Relaxed surfaces of PtHf7W4V8O48 (P1)

Miller indices refer to the conventional cell with roughly a = 9.6 Å, b = 12.9 Å, c = 9.4 Å, alpha = 90.0°, beta = 90.1°, gamma = 90.0°. A slab's termination, or an adsorbate's site, needn't be the most stable one. Unless it was free, the lattice is the bulk crystal's, which may come from another functional.

A (010) slab (7 Hf, 48 O, 1 Pt, 8 V and 4 W atoms), relaxed in r2SCAN with the first 36 atoms held:
68
Lattice="9.421 0 0 -0.0278 9.5669 0 0 0 27.5477" pbc="T T F"
W 4.48 2.467 9.439
W 5.003 7.219 9.442
O 7.693 0.934 9.696
O 1.635 5.571 9.731
O 3.468 1.294 10.292
O 5.992 6.031 10.313
O 5.554 3.264 10.625
O 3.965 8.065 10.599
Pt 7.129 4.487 10.885
Hf 2.185 9.243 10.987
O 0.666 0.944 11.114
O 8.62 5.717 11.123
V 8.416 1.322 11.16
V 0.894 5.931 11.208
O 8.235 3.001 11.49
O 1.208 7.584 11.564
O 7.685 0.352 12.363
O 1.608 4.942 12.395
O 2.898 0.105 12.842
O 6.624 4.814 12.758
O 3.393 2.79 13.491
O 6.152 7.528 13.452
O 4.153 5.607 13.803
V 5.851 5.885 13.835
V 3.664 1.159 13.935
O 5.337 0.819 13.963
Hf 6.964 9.259 14.136
Hf 2.523 4.49 14.153
O 8.742 8.107 14.549
O 0.779 3.308 14.656
O 1.399 6.129 14.943
O 8.153 1.282 14.971
O 6.436 5.59 15.4
O 2.994 0.911 15.462
W 9.154 2.474 15.815
W 0.332 7.286 15.753
O 1.822 9.481 6.422
O 7.601 4.76 6.451
O 7.889 2.088 7.018
O 1.489 6.839 7.067
O 0.655 4.031 7.428
O 8.755 8.859 7.441
V 8.301 3.766 7.468
V 1.1 8.53 7.461
Hf 7.284 0.442 7.866
Hf 2.128 5.201 7.906
O 5.41 1.559 8.247
O 3.991 6.343 8.292
O 3.481 3.636 8.529
O 5.985 8.387 8.505
O 1.726 8.87 9.042
O 7.707 4.06 9.062
O 3.127 4.103 16.042
O 6.383 8.827 16.027
O 8.162 3.642 16.735
O 1.28 8.456 16.715
O 8.735 6.376 16.873
O 0.723 1.593 16.984
Hf 2.601 0.496 17.31
Hf 6.874 5.266 17.254
V 3.649 3.817 17.678
V 5.829 8.578 17.655
O 5.407 4.112 17.783
O 4.069 8.908 17.751
O 3.24 2.148 18.126
O 6.232 6.908 18.095
O 6.64 0.009 18.604
O 2.876 4.821 18.629

A (010) slab (7 Hf, 48 O, 1 Pt, 8 V and 4 W atoms), relaxed in r2SCAN with the first 20 atoms held:
68
Lattice="9.421 0 0 -0.0278 9.5669 0 0 0 27.5477" pbc="T T F"
O 7.601 4.76 6.45
O 1.822 9.481 6.42
O 7.889 2.088 7.016
O 1.489 6.839 7.066
O 0.655 4.031 7.426
O 8.755 8.859 7.439
V 8.301 3.766 7.467
V 1.1 8.53 7.459
Hf 7.284 0.442 7.864
Hf 2.128 5.201 7.905
O 5.41 1.559 8.245
O 3.991 6.343 8.29
O 3.481 3.636 8.528
O 5.985 8.387 8.504
O 1.726 8.87 9.041
O 7.707 4.06 9.06
W 4.48 2.467 9.437
W 5.003 7.219 9.44
O 7.693 0.934 9.694
O 1.635 5.571 9.729
O 3.449 1.333 10.321
O 6.039 6.057 10.287
O 5.555 3.286 10.611
O 3.968 8.069 10.606
Pt 7.129 4.499 10.869
Hf 2.181 9.243 10.933
O 0.681 0.992 11.134
O 8.602 5.758 11.094
V 8.439 1.343 11.202
V 0.863 5.955 11.246
O 8.207 3.008 11.531
O 1.204 7.591 11.61
O 7.78 0.377 12.417
O 1.49 4.962 12.446
O 6.527 4.906 12.707
O 2.933 0.156 12.816
O 6.165 7.602 13.444
O 3.288 2.842 13.488
O 4.059 5.725 13.682
V 5.749 5.977 13.748
O 5.383 0.968 13.783
V 3.707 1.229 13.849
Hf 6.944 9.341 14.242
Hf 2.484 4.559 14.255
O 8.739 8.251 14.797
O 0.715 3.438 14.875
O 1.418 6.269 15.005
O 8.042 1.449 15.058
O 3.156 0.865 15.448
O 6.283 5.578 15.35
W 0.346 7.34 15.929
W 9.093 2.534 15.991
O 6.207 8.955 16.038
O 3.199 4.216 16.066
O 1.309 8.462 16.924
O 8.113 3.671 16.954
O 8.723 6.357 16.963
O 0.7 1.562 17.053
Hf 6.8 5.335 17.2
Hf 2.637 0.564 17.283
V 3.649 3.897 17.732
V 5.778 8.657 17.711
O 5.389 4.187 17.887
O 4.045 8.985 17.92
O 3.224 2.229 18.12
O 6.198 6.981 18.065
O 6.668 0.061 18.619
O 2.834 4.887 18.661

A (010) slab with H2O added as an adsorbate (2 H, 7 Hf, 49 O, 1 Pt, 8 V and 4 W atoms), relaxed in r2SCAN with the first 20 atoms held:
71
Lattice="9.421 0 0 -0.0278 9.5669 0 0 0 27.5477" pbc="T T F"
O 7.601 4.76 6.45
O 1.822 9.481 6.42
O 7.889 2.088 7.016
O 1.489 6.839 7.066
O 0.655 4.031 7.426
O 8.755 8.859 7.439
V 8.301 3.766 7.467
V 1.1 8.53 7.459
Hf 7.284 0.442 7.864
Hf 2.128 5.201 7.905
O 5.41 1.559 8.245
O 3.991 6.343 8.29
O 3.481 3.636 8.528
O 5.985 8.387 8.504
O 1.726 8.87 9.041
O 7.707 4.06 9.06
W 4.48 2.467 9.437
W 5.003 7.219 9.44
O 7.693 0.934 9.694
O 1.635 5.571 9.729
O 3.452 1.335 10.329
O 6.039 6.057 10.287
O 5.557 3.287 10.609
O 3.972 8.07 10.609
Pt 7.131 4.5 10.868
Hf 2.185 9.243 10.941
O 0.673 0.982 11.141
O 8.603 5.759 11.095
V 8.435 1.344 11.201
V 0.865 5.952 11.244
O 8.213 3.011 11.527
O 1.208 7.586 11.608
O 7.75 0.385 12.411
O 1.501 4.948 12.43
O 6.533 4.908 12.705
O 2.891 0.132 12.845
O 6.153 7.603 13.444
O 3.26 2.805 13.551
O 4.053 5.709 13.658
V 5.737 5.976 13.735
O 5.333 0.917 13.862
V 3.65 1.181 13.924
Hf 2.476 4.547 14.242
Hf 6.934 9.345 14.231
O 8.766 8.289 14.748
O 0.667 3.493 14.827
O 8.003 1.483 15.023
O 1.423 6.286 14.951
O 6.256 5.579 15.343
O 3.086 0.821 15.503
W 9.071 2.562 15.945
W 0.352 7.352 15.875
O 3.147 4.25 16.087
O 6.307 8.91 16.074
O 8.708 6.367 16.891
O 1.317 8.434 16.91
O 0.7 1.587 16.964
O 8.107 3.676 16.965
Hf 6.8 5.329 17.177
Hf 2.633 0.523 17.415
V 3.63 3.918 17.737
V 5.881 8.651 17.741
O 5.376 4.194 17.869
O 4.162 9.046 17.947
O 3.212 2.253 18.141
O 6.228 6.963 18.103
O 6.839 0.013 18.646
O 2.84 4.899 18.703
H 0.514 0.031 19.239
O 1.44 0.284 19.353
H 1.447 1.082 19.894

A (010) slab with H2O added as an adsorbate (2 H, 7 Hf, 49 O, 1 Pt, 8 V and 4 W atoms), relaxed in r2SCAN with the first 20 atoms held:
71
Lattice="9.421 0 0 -0.0278 9.5669 0 0 0 27.5477" pbc="T T F"
O 7.601 4.76 6.45
O 1.822 9.481 6.42
O 7.889 2.088 7.016
O 1.489 6.839 7.066
O 0.655 4.031 7.426
O 8.755 8.859 7.439
V 8.301 3.766 7.467
V 1.1 8.53 7.459
Hf 7.284 0.442 7.864
Hf 2.128 5.201 7.905
O 5.41 1.559 8.245
O 3.991 6.343 8.29
O 3.481 3.636 8.528
O 5.985 8.387 8.504
O 1.726 8.87 9.041
O 7.707 4.06 9.06
W 4.48 2.467 9.437
W 5.003 7.219 9.44
O 7.693 0.934 9.694
O 1.635 5.571 9.729
O 3.454 1.332 10.326
O 6.037 6.058 10.293
O 5.555 3.286 10.611
O 3.97 8.072 10.606
Pt 7.13 4.497 10.878
Hf 2.181 9.243 10.93
O 0.686 0.999 11.123
O 8.607 5.751 11.105
V 8.444 1.342 11.197
V 0.867 5.957 11.244
O 8.206 3.004 11.536
O 1.203 7.594 11.608
O 7.785 0.356 12.396
O 1.516 4.964 12.433
O 6.555 4.881 12.734
O 2.912 0.157 12.824
O 3.306 2.843 13.476
O 6.197 7.566 13.49
O 5.39 0.943 13.729
V 3.723 1.229 13.828
O 4.101 5.69 13.754
V 5.801 5.934 13.816
Hf 2.492 4.562 14.237
Hf 6.955 9.325 14.217
O 8.785 8.299 14.742
O 0.689 3.466 14.817
O 8.035 1.459 15.004
O 1.449 6.29 14.968
O 3.206 0.885 15.444
O 6.35 5.544 15.403
W 9.086 2.542 15.933
W 0.368 7.367 15.876
O 6.238 8.998 16.043
O 3.115 4.167 16.085
O 8.098 3.645 16.926
O 8.723 6.393 16.88
O 1.325 8.469 16.915
O 0.711 1.571 16.984
Hf 2.635 0.567 17.252
Hf 6.804 5.308 17.329
V 5.791 8.696 17.704
V 3.545 3.899 17.752
O 5.271 4.262 17.919
O 4.055 9.009 17.911
O 6.2 7.025 18.075
O 3.186 2.222 18.154
O 6.671 0.09 18.64
O 2.645 4.854 18.66
H 8.876 4.874 19.262
O 7.952 5.151 19.305
H 7.936 5.995 19.773

A (010) slab with H2O added as an adsorbate (2 H, 7 Hf, 49 O, 1 Pt, 8 V and 4 W atoms), relaxed in r2SCAN with the first 20 atoms held:
71
Lattice="9.421 0 0 -0.0278 9.5669 0 0 0 27.5477" pbc="T T F"
O 6.64 0.009 6.445
O 2.876 4.821 6.42
O 3.24 2.148 6.923
O 6.232 6.908 6.954
O 5.407 4.112 7.267
O 4.069 8.908 7.299
V 3.649 3.817 7.371
V 5.829 8.578 7.394
Hf 2.601 0.496 7.739
Hf 6.874 5.266 7.795
O 0.723 1.593 8.065
O 8.735 6.376 8.176
O 8.162 3.642 8.315
O 1.28 8.456 8.335
O 3.127 4.103 9.007
O 6.383 8.827 9.023
W 9.154 2.474 9.234
W 0.332 7.286 9.297
O 2.994 0.911 9.587
O 6.436 5.59 9.65
O 8.115 1.334 10.108
O 1.416 6.163 10.132
O 0.77 3.328 10.391
O 8.747 8.131 10.493
Hf 2.528 4.483 10.849
Hf 6.96 9.264 10.875
O 5.354 0.884 11.129
V 3.686 1.179 11.162
O 4.107 5.693 11.241
V 5.795 5.928 11.243
O 3.377 2.792 11.617
O 6.143 7.541 11.644
O 2.988 0.12 12.27
O 6.456 4.857 12.362
O 1.58 4.97 12.641
O 7.721 0.326 12.708
O 8.151 2.978 13.484
O 1.257 7.616 13.475
O 8.588 5.763 13.8
V 0.855 5.98 13.761
O 0.706 0.982 13.87
V 8.448 1.324 13.859
Pt 7.145 4.505 14.186
Hf 2.22 9.28 14.17
O 5.555 3.35 14.603
O 4.038 8.113 14.614
O 3.436 1.397 14.809
O 6.116 6.083 14.88
O 1.524 5.55 15.299
O 7.797 0.893 15.38
W 4.465 2.502 15.737
W 5.073 7.228 15.755
O 7.921 4.041 15.914
O 1.732 8.918 16.069
O 3.462 3.643 16.686
O 6.056 8.376 16.703
O 5.422 1.544 16.852
O 4.017 6.329 16.853
Hf 2.105 5.246 17.105
Hf 7.36 0.468 17.281
V 8.332 3.837 17.573
V 1.197 8.585 17.69
O 0.671 4.111 17.754
O 8.886 8.978 17.786
O 1.521 6.885 18.016
O 7.912 2.181 18.056
O 7.516 4.86 18.478
O 2.059 9.474 18.694
H 5.205 9.486 19.097
O 6.159 0.175 19.201
H 6.169 0.967 19.752

A (010) slab with H2O added as an adsorbate (2 H, 7 Hf, 49 O, 1 Pt, 8 V and 4 W atoms), relaxed in r2SCAN with the first 20 atoms held:
71
Lattice="9.421 0 0 -0.0278 9.5669 0 0 0 27.5477" pbc="T T F"
O 6.64 0.009 6.445
O 2.876 4.821 6.42
O 3.24 2.148 6.923
O 6.232 6.908 6.954
O 5.407 4.112 7.267
O 4.069 8.908 7.299
V 3.649 3.817 7.371
V 5.829 8.578 7.394
Hf 2.601 0.496 7.739
Hf 6.874 5.266 7.795
O 0.723 1.593 8.065
O 8.735 6.376 8.176
O 8.162 3.642 8.315
O 1.28 8.456 8.335
O 3.127 4.103 9.007
O 6.383 8.827 9.023
W 9.154 2.474 9.234
W 0.332 7.286 9.297
O 2.994 0.911 9.587
O 6.436 5.59 9.65
O 8.104 1.335 10.092
O 1.407 6.161 10.145
O 0.764 3.326 10.402
O 8.743 8.134 10.485
Hf 2.522 4.484 10.861
Hf 6.952 9.263 10.863
O 5.355 0.881 11.142
V 3.683 1.174 11.165
O 4.113 5.692 11.231
V 5.796 5.934 11.244
O 3.374 2.785 11.615
O 6.136 7.55 11.645
O 2.982 0.11 12.266
O 6.459 4.88 12.376
O 7.788 0.347 12.657
O 1.66 4.961 12.695
O 8.173 3.004 13.451
O 1.307 7.587 13.571
O 0.764 1.021 13.815
V 8.516 1.358 13.781
O 8.638 5.74 13.793
V 0.915 5.938 13.845
Pt 7.171 4.521 14.19
Hf 2.25 9.273 14.185
O 5.577 3.371 14.65
O 4.077 8.144 14.598
O 3.485 1.396 14.792
O 6.17 6.111 14.898
O 7.852 0.901 15.307
O 1.536 5.492 15.383
W 5.09 7.244 15.749
W 4.474 2.502 15.754
O 7.966 4.032 15.902
O 1.72 9.022 16.09
O 3.429 3.614 16.677
O 6.033 8.398 16.744
O 4.005 6.335 16.788
O 5.421 1.533 16.891
Hf 7.35 0.499 17.123
Hf 2.087 5.224 17.271
V 8.238 3.839 17.586
V 1.116 8.629 17.682
O 8.782 8.929 17.727
O 0.539 4.215 17.872
O 7.896 2.154 18.014
O 1.516 6.946 18.022
O 7.25 4.787 18.415
O 1.847 9.55 18.747
H 4.287 4.791 19.039
O 3.346 4.974 19.167
H 3.292 5.738 19.754

A (010) slab with NH3 added as an adsorbate (3 H, 7 Hf, 1 N, 48 O, 1 Pt, 8 V and 4 W atoms), relaxed in r2SCAN with the first 20 atoms held:
72
Lattice="9.421 0 0 -0.0278 9.5669 0 0 0 27.5477" pbc="T T F"
O 7.601 4.76 6.45
O 1.822 9.481 6.42
O 7.889 2.088 7.016
O 1.489 6.839 7.066
O 0.655 4.031 7.426
O 8.755 8.859 7.439
V 8.301 3.766 7.467
V 1.1 8.53 7.459
Hf 7.284 0.442 7.864
Hf 2.128 5.201 7.905
O 5.41 1.559 8.245
O 3.991 6.343 8.29
O 3.481 3.636 8.528
O 5.985 8.387 8.504
O 1.726 8.87 9.041
O 7.707 4.06 9.06
W 4.48 2.467 9.437
W 5.003 7.219 9.44
O 7.693 0.934 9.694
O 1.635 5.571 9.729
O 3.452 1.334 10.327
O 6.04 6.058 10.288
O 5.559 3.286 10.608
O 3.972 8.07 10.609
Pt 7.132 4.502 10.867
Hf 2.186 9.242 10.942
O 0.672 0.98 11.142
O 8.602 5.763 11.096
V 8.435 1.348 11.201
V 0.866 5.949 11.245
O 8.219 3.016 11.523
O 1.213 7.581 11.611
O 7.749 0.399 12.417
O 1.496 4.936 12.426
O 6.531 4.913 12.704
O 2.896 0.128 12.841
O 6.146 7.613 13.435
O 3.271 2.81 13.523
O 4.052 5.714 13.655
V 5.736 5.985 13.73
O 5.336 0.924 13.865
V 3.651 1.187 13.914
Hf 2.483 4.538 14.232
Hf 6.932 9.349 14.232
O 8.755 8.276 14.73
O 0.711 3.436 14.862
O 1.39 6.248 14.927
O 8.021 1.462 15.061
O 6.264 5.601 15.34
O 3.072 0.85 15.488
W 0.355 7.348 15.852
W 9.088 2.542 15.983
O 3.182 4.274 16.076
O 6.288 8.909 16.071
O 1.369 8.43 16.829
O 8.722 6.394 16.915
O 8.121 3.694 16.956
O 0.685 1.576 17.05
Hf 6.817 5.354 17.17
Hf 2.642 0.554 17.423
V 3.655 3.949 17.727
V 5.877 8.662 17.743
O 5.401 4.21 17.869
O 4.16 9.063 17.977
O 3.232 2.286 18.127
O 6.223 6.973 18.109
O 6.845 0.022 18.637
O 2.867 4.942 18.688
H 0.5 0.1 19.284
N 1.508 0.037 19.411
H 1.689 8.655 19.705
H 1.757 0.656 20.175

A (010) slab with NH3 added as an adsorbate (3 H, 7 Hf, 1 N, 48 O, 1 Pt, 8 V and 4 W atoms), relaxed in r2SCAN with the first 20 atoms held:
72
Lattice="9.421 0 0 -0.0278 9.5669 0 0 0 27.5477" pbc="T T F"
O 7.601 4.76 6.45
O 1.822 9.481 6.42
O 7.889 2.088 7.016
O 1.489 6.839 7.066
O 0.655 4.031 7.426
O 8.755 8.859 7.439
V 8.301 3.766 7.467
V 1.1 8.53 7.459
Hf 7.284 0.442 7.864
Hf 2.128 5.201 7.905
O 5.41 1.559 8.245
O 3.991 6.343 8.29
O 3.481 3.636 8.528
O 5.985 8.387 8.504
O 1.726 8.87 9.041
O 7.707 4.06 9.06
W 4.48 2.467 9.437
W 5.003 7.219 9.44
O 7.693 0.934 9.694
O 1.635 5.571 9.729
O 3.453 1.333 10.325
O 6.038 6.058 10.293
O 5.554 3.287 10.612
O 3.969 8.071 10.606
Pt 7.129 4.495 10.878
Hf 2.182 9.245 10.929
O 0.685 0.998 11.124
O 8.609 5.746 11.107
V 8.442 1.338 11.198
V 0.867 5.959 11.245
O 8.202 2.999 11.538
O 1.198 7.597 11.605
O 7.785 0.345 12.393
O 1.521 4.977 12.442
O 6.554 4.874 12.735
O 2.912 0.165 12.821
O 3.318 2.854 13.469
O 6.195 7.568 13.47
O 5.39 0.947 13.733
V 3.723 1.238 13.824
O 4.102 5.7 13.758
V 5.804 5.937 13.812
Hf 2.501 4.567 14.239
Hf 6.948 9.317 14.211
O 0.712 3.448 14.802
O 8.745 8.247 14.785
O 8.072 1.425 14.973
O 1.432 6.269 15.006
O 3.195 0.903 15.441
O 6.358 5.567 15.394
W 9.09 2.534 15.907
W 0.354 7.345 15.918
O 6.209 9.025 16.038
O 3.135 4.172 16.089
O 8.062 3.641 16.842
O 1.315 8.479 16.915
O 0.697 1.59 17.006
O 8.737 6.378 16.964
Hf 2.619 0.587 17.247
Hf 6.802 5.328 17.34
V 5.768 8.719 17.698
V 3.558 3.906 17.757
O 4.033 9.023 17.914
O 5.287 4.256 17.95
O 6.172 7.045 18.056
O 3.186 2.232 18.162
O 6.647 0.114 18.638
O 2.667 4.869 18.664
H 8.926 4.985 19.254
N 7.917 4.931 19.369
H 7.701 4.009 19.734
H 7.653 5.612 20.074

A (010) slab with NH3 added as an adsorbate (3 H, 7 Hf, 1 N, 48 O, 1 Pt, 8 V and 4 W atoms), relaxed in r2SCAN with the first 20 atoms held:
72
Lattice="9.421 0 0 -0.0278 9.5669 0 0 0 27.5477" pbc="T T F"
O 6.64 0.009 6.445
O 2.876 4.821 6.42
O 3.24 2.148 6.923
O 6.232 6.908 6.954
O 5.407 4.112 7.267
O 4.069 8.908 7.299
V 3.649 3.817 7.371
V 5.829 8.578 7.394
Hf 2.601 0.496 7.739
Hf 6.874 5.266 7.795
O 0.723 1.593 8.065
O 8.735 6.376 8.176
O 8.162 3.642 8.315
O 1.28 8.456 8.335
O 3.127 4.103 9.007
O 6.383 8.827 9.023
W 9.154 2.474 9.234
W 0.332 7.286 9.297
O 2.994 0.911 9.587
O 6.436 5.59 9.65
O 8.112 1.332 10.102
O 1.417 6.163 10.131
O 0.771 3.327 10.393
O 8.748 8.131 10.494
Hf 2.528 4.484 10.85
Hf 6.96 9.261 10.877
O 5.351 0.875 11.135
V 3.684 1.181 11.164
O 4.106 5.696 11.238
V 5.795 5.922 11.245
O 3.384 2.796 11.616
O 6.151 7.532 11.648
O 2.978 0.132 12.275
O 6.447 4.834 12.356
O 1.582 4.98 12.642
O 7.732 0.33 12.696
O 8.173 2.987 13.47
O 1.243 7.626 13.469
O 8.575 5.772 13.781
V 0.844 5.991 13.754
O 0.708 0.985 13.89
V 8.449 1.331 13.853
Pt 7.15 4.497 14.177
Hf 2.216 9.282 14.175
O 5.588 3.312 14.625
O 4.021 8.097 14.588
O 3.457 1.377 14.838
O 6.089 6.059 14.851
O 1.51 5.573 15.299
O 7.772 0.916 15.36
W 5.07 7.224 15.724
W 4.482 2.489 15.761
O 7.943 4.065 15.909
O 1.729 8.914 16.077
O 6.08 8.377 16.626
O 3.471 3.655 16.669
O 5.415 1.543 16.915
O 4.024 6.346 16.857
Hf 2.118 5.264 17.094
Hf 7.355 0.487 17.283
V 8.355 3.856 17.566
V 1.182 8.583 17.694
O 0.693 4.12 17.751
O 8.865 8.964 17.792
O 7.942 2.197 18.035
O 1.519 6.887 18.029
O 7.54 4.878 18.477
O 2.022 9.481 18.708
H 5.211 0.044 19.155
N 6.19 9.517 19.261
H 6.377 8.558 19.538
H 6.501 0.552 20.027

A (010) slab with NH3 added as an adsorbate (3 H, 7 Hf, 1 N, 48 O, 1 Pt, 8 V and 4 W atoms), relaxed in r2SCAN with the first 20 atoms held:
72
Lattice="9.421 0 0 -0.0278 9.5669 0 0 0 27.5477" pbc="T T F"
O 6.64 0.009 6.445
O 2.876 4.821 6.42
O 3.24 2.148 6.923
O 6.232 6.908 6.954
O 5.407 4.112 7.267
O 4.069 8.908 7.299
V 3.649 3.817 7.371
V 5.829 8.578 7.394
Hf 2.601 0.496 7.739
Hf 6.874 5.266 7.795
O 0.723 1.593 8.065
O 8.735 6.376 8.176
O 8.162 3.642 8.315
O 1.28 8.456 8.335
O 3.127 4.103 9.007
O 6.383 8.827 9.023
W 9.154 2.474 9.234
W 0.332 7.286 9.297
O 2.994 0.911 9.587
O 6.436 5.59 9.65
O 8.106 1.334 10.092
O 1.41 6.162 10.141
O 0.765 3.325 10.401
O 8.743 8.134 10.487
Hf 2.522 4.481 10.862
Hf 6.953 9.263 10.862
O 5.358 0.886 11.136
V 3.685 1.171 11.164
O 4.117 5.683 11.24
V 5.799 5.934 11.245
O 3.369 2.78 11.619
O 6.133 7.553 11.643
O 2.994 0.096 12.26
O 6.474 4.889 12.379
O 7.78 0.363 12.657
O 1.641 4.956 12.684
O 8.195 3.022 13.45
O 1.304 7.589 13.546
O 0.769 1.024 13.794
V 8.524 1.371 13.774
O 8.635 5.757 13.821
V 0.916 5.941 13.839
Pt 7.176 4.524 14.195
Hf 2.245 9.264 14.173
O 5.592 3.353 14.625
O 4.04 8.097 14.641
O 3.514 1.36 14.764
O 6.151 6.093 14.922
O 7.866 0.921 15.307
O 1.562 5.508 15.364
W 4.477 2.493 15.722
W 5.081 7.226 15.786
O 7.964 4.033 15.911
O 1.686 9.047 16.077
O 3.404 3.606 16.599
O 6.034 8.408 16.737
O 5.414 1.551 16.896
O 4.029 6.324 16.872
Hf 7.341 0.519 17.116
Hf 2.096 5.244 17.273
V 8.258 3.844 17.592
V 1.098 8.651 17.671
O 8.765 8.944 17.734
O 0.565 4.2 17.873
O 7.894 2.163 18.028
O 1.495 6.966 17.997
O 7.303 4.809 18.436
O 1.865 0.008 18.733
H 4.293 4.829 19.088
N 3.291 4.724 19.229
H 3.125 3.765 19.517
H 3.029 5.324 20.004

A (010) slab (7 Hf, 48 O, 1 Pt, 8 V and 4 W atoms), relaxed in r2SCAN with the first 20 atoms held:
68
Lattice="9.421 0 0 -0.0278 9.5669 0 0 0 27.5477" pbc="T T F"
O 6.64 0.009 6.445
O 2.876 4.821 6.42
O 3.24 2.148 6.923
O 6.232 6.908 6.954
O 5.407 4.112 7.267
O 4.069 8.908 7.299
V 3.649 3.817 7.371
V 5.829 8.578 7.394
Hf 2.601 0.496 7.739
Hf 6.874 5.266 7.795
O 0.723 1.593 8.065
O 8.735 6.376 8.176
O 8.162 3.642 8.315
O 1.28 8.456 8.335
O 3.127 4.103 9.007
O 6.383 8.827 9.023
W 9.154 2.474 9.234
W 0.332 7.286 9.297
O 2.994 0.911 9.587
O 6.436 5.59 9.65
O 8.106 1.333 10.092
O 1.414 6.161 10.132
O 0.767 3.324 10.399
O 8.745 8.13 10.492
Hf 2.525 4.482 10.852
Hf 6.956 9.262 10.865
O 5.359 0.886 11.135
V 3.687 1.177 11.165
O 4.106 5.696 11.234
V 5.792 5.932 11.246
O 3.375 2.79 11.619
O 6.139 7.548 11.646
O 3.003 0.117 12.277
O 6.439 4.875 12.384
O 1.589 4.979 12.649
O 7.785 0.36 12.66
O 8.184 3.016 13.453
O 1.277 7.617 13.497
O 0.762 1.028 13.822
V 8.513 1.366 13.791
O 8.591 5.788 13.798
V 0.866 5.983 13.778
Pt 7.164 4.517 14.2
Hf 2.244 9.279 14.195
O 5.604 3.327 14.663
O 4.031 8.091 14.657
O 3.481 1.384 14.829
O 6.129 6.078 14.93
O 7.849 0.905 15.316
O 1.523 5.536 15.315
W 4.49 2.488 15.779
W 5.075 7.217 15.803
O 7.987 4.035 15.899
O 1.674 8.975 16.066
O 3.467 3.635 16.685
O 6.035 8.394 16.74
O 5.423 1.518 16.92
O 4.023 6.311 16.893
Hf 7.359 0.501 17.145
Hf 2.101 5.248 17.133
V 8.349 3.819 17.572
V 1.098 8.587 17.676
O 8.77 8.906 17.736
O 0.682 4.103 17.784
O 7.924 2.151 18.015
O 1.496 6.896 17.991
O 7.503 4.834 18.45
O 1.853 9.511 18.714
